Relaxed crystal structures

WO2F2 (Pmc21), relaxed in r2SCAN+rVV10:
{"group": "Pmc2_1", "cell": {"a": 6.459, "b": 3.878, "c": 7.67}, "sites": [["W", "2a", 0, 0.0539, 0], ["O", "2a", 0, 0.0052, 0.2284], ["O", "2a", 0, 0.496, 0.481], ["F", "4c", 0.2798, 0.0186, 0.4654]]}
